Relaxed crystal structures

OsGaAl (Fdd2), relaxed in HSEsol:
{"group": "Fdd2", "cell": {"a": 4.655, "b": 8.725, "c": 8.045}, "sites": [["Os", "8a", 0, 0, 0], ["Ga", "8a", 0, 0, 0.335], ["Al", "8a", 0, 0, 0.6717]]}

OsAl2 (Fddd), relaxed in HSEsol:
{"group": "Fddd", "origin": 2, "cell": {"a": 4.651, "b": 7.97, "c": 8.774}, "sites": [["Os", "8a", 0.125, 0.125, 0.125], ["Al", "16f", 0.125, 0.4555, 0.125]]}

OsGa2 (Fddd), relaxed in HSEsol:
{"group": "Fddd", "origin": 2, "cell": {"a": 4.682, "b": 8.164, "c": 8.653}, "sites": [["Os", "8a", 0.125, 0.125, 0.125], ["Ga", "16f", 0.125, 0.4575, 0.125]]}

OsGaAl (P3112), relaxed in HSEsol:
{"group": "P3_112", "cell": {"a": 4.634, "c": 6.589}, "sites": [["Os", "3a", 0.5024, 0.4976, "1/3"], ["Ga", "3a", 0.1679, 0.8321, "1/3"], ["Al", "3a", 0.833, 0.167, "1/3"]]}

ReOsGaAl2Si (C2), relaxed in HSEsol:
{"group": "C2", "cell": {"a": 4.607, "b": 7.98, "c": 4.907, "beta": 117.15}, "sites": [["Os", "2a", 0, 0, 0], ["Ga", "2a", 0, 0.3314, 0], ["Al", "2a", 0, 0.6658, 0], ["Re", "2b", 0, 0.7477, 0.5], ["Si", "2b", 0, 0.0813, 0.5], ["Al", "2b", 0, 0.4165, 0.5]]}

Tc2GaAlSi2 (C2), relaxed in HSEsol:
{"group": "C2", "cell": {"a": 4.579, "b": 7.955, "c": 4.877, "beta": 118.1}, "sites": [["Tc", "2a", 0, 0, 0], ["Si", "2a", 0, 0.3298, 0], ["Ga", "2a", 0, 0.6638, 0], ["Tc", "2b", 0, 0.7515, 0.5], ["Si", "2b", 0, 0.0772, 0.5], ["Al", "2b", 0, 0.4146, 0.5]]}

Tc2GaAlSi2 (P4mm), relaxed in r2SCAN:
{"group": "P4mm", "cell": {"a": 3.157, "c": 8.066}, "sites": [["Tc", "1a", 0, 0, 0], ["Si", "1b", 0.5, 0.5, 0.1457], ["Si", "1a", 0, 0, 0.3156], ["Tc", "1b", 0.5, 0.5, 0.4598], ["Ga", "1a", 0, 0, 0.6431], ["Al", "1b", 0.5, 0.5, 0.8206]]}

Re2GaAlSi2 (P4mm), relaxed in HSEsol:
{"group": "P4mm", "cell": {"a": 3.156, "c": 7.984}, "sites": [["Re", "1a", 0, 0, 0], ["Si", "1b", 0.5, 0.5, 0.1465], ["Si", "1a", 0, 0, 0.3172], ["Re", "1b", 0.5, 0.5, 0.4623], ["Ga", "1a", 0, 0, 0.6458], ["Al", "1b", 0.5, 0.5, 0.82]]}

Tc2GaAlGeSi (P4mm), relaxed in HSEsol:
{"group": "P4mm", "cell": {"a": 3.164, "c": 8.061}, "sites": [["Tc", "1a", 0, 0, 0], ["Ge", "1b", 0.5, 0.5, 0.1501], ["Si", "1a", 0, 0, 0.3288], ["Tc", "1b", 0.5, 0.5, 0.4702], ["Ga", "1a", 0, 0, 0.6512], ["Al", "1b", 0.5, 0.5, 0.8248]]}

Mn2GaAlSi2 (P4mm), relaxed in HSEsol:
{"group": "P4mm", "cell": {"a": 2.974, "c": 7.871}, "sites": [["Mn", "1a", 0, 0, 0], ["Si", "1b", 0.5, 0.5, 0.1381], ["Si", "1a", 0, 0, 0.3127], ["Mn", "1b", 0.5, 0.5, 0.4478], ["Ga", "1a", 0, 0, 0.6282], ["Al", "1b", 0.5, 0.5, 0.8253]]}

TcOsGa2AlGe (C2), relaxed in r2SCAN:
{"group": "C2", "cell": {"a": 4.707, "b": 8.204, "c": 4.96, "beta": 117.72}, "sites": [["Os", "2a", 0, 0, 0], ["Ga", "2a", 0, 0.3349, 0], ["Ga", "2a", 0, 0.6718, 0], ["Tc", "2b", 0, 0.7506, 0.5], ["Ge", "2b", 0, 0.0852, 0.5], ["Al", "2b", 0, 0.4192, 0.5]]}

Tc2GaAlGe2 (P4mm), relaxed in r2SCAN:
{"group": "P4mm", "cell": {"a": 3.23, "c": 8.176}, "sites": [["Tc", "1a", 0, 0, 0], ["Ge", "1b", 0.5, 0.5, 0.1562], ["Ga", "1a", 0, 0, 0.3336], ["Tc", "1b", 0.5, 0.5, 0.5038], ["Ge", "1a", 0, 0, 0.6597], ["Al", "1b", 0.5, 0.5, 0.8331]]}

TcAlSi (P4/nmm), relaxed in HSEsol:
{"group": "P4/nmm", "origin": 2, "cell": {"a": 3.121, "c": 8.054}, "sites": [["Tc", "2c", 0.25, 0.25, 0.2296], ["Al", "2c", 0.25, 0.25, 0.5931], ["Si", "2c", 0.25, 0.25, 0.9148]]}

Tc3GaAl2Si3 (Pmmn), relaxed in HSEsol:
{"group": "Pmmn", "origin": 2, "cell": {"a": 3.126, "b": 9.377, "c": 8.03}, "sites": [["Tc", "2a", 0.25, 0.25, 0.2296], ["Tc", "4e", 0.25, 0.5829, 0.2297], ["Ga", "2a", 0.25, 0.25, 0.5884], ["Al", "4e", 0.25, 0.5834, 0.592], ["Si", "2a", 0.25, 0.25, 0.9144], ["Si", "4e", 0.25, 0.5828, 0.9145]]}

Mn2GaAlSi2 (P4mm), relaxed in r2SCAN:
{"group": "P4mm", "cell": {"a": 3.011, "c": 7.909}, "sites": [["Mn", "1a", 0, 0, 0], ["Si", "1b", 0.5, 0.5, 0.1403], ["Si", "1a", 0, 0, 0.3109], ["Mn", "1b", 0.5, 0.5, 0.4491], ["Ga", "1a", 0, 0, 0.6297], ["Al", "1b", 0.5, 0.5, 0.8238]]}
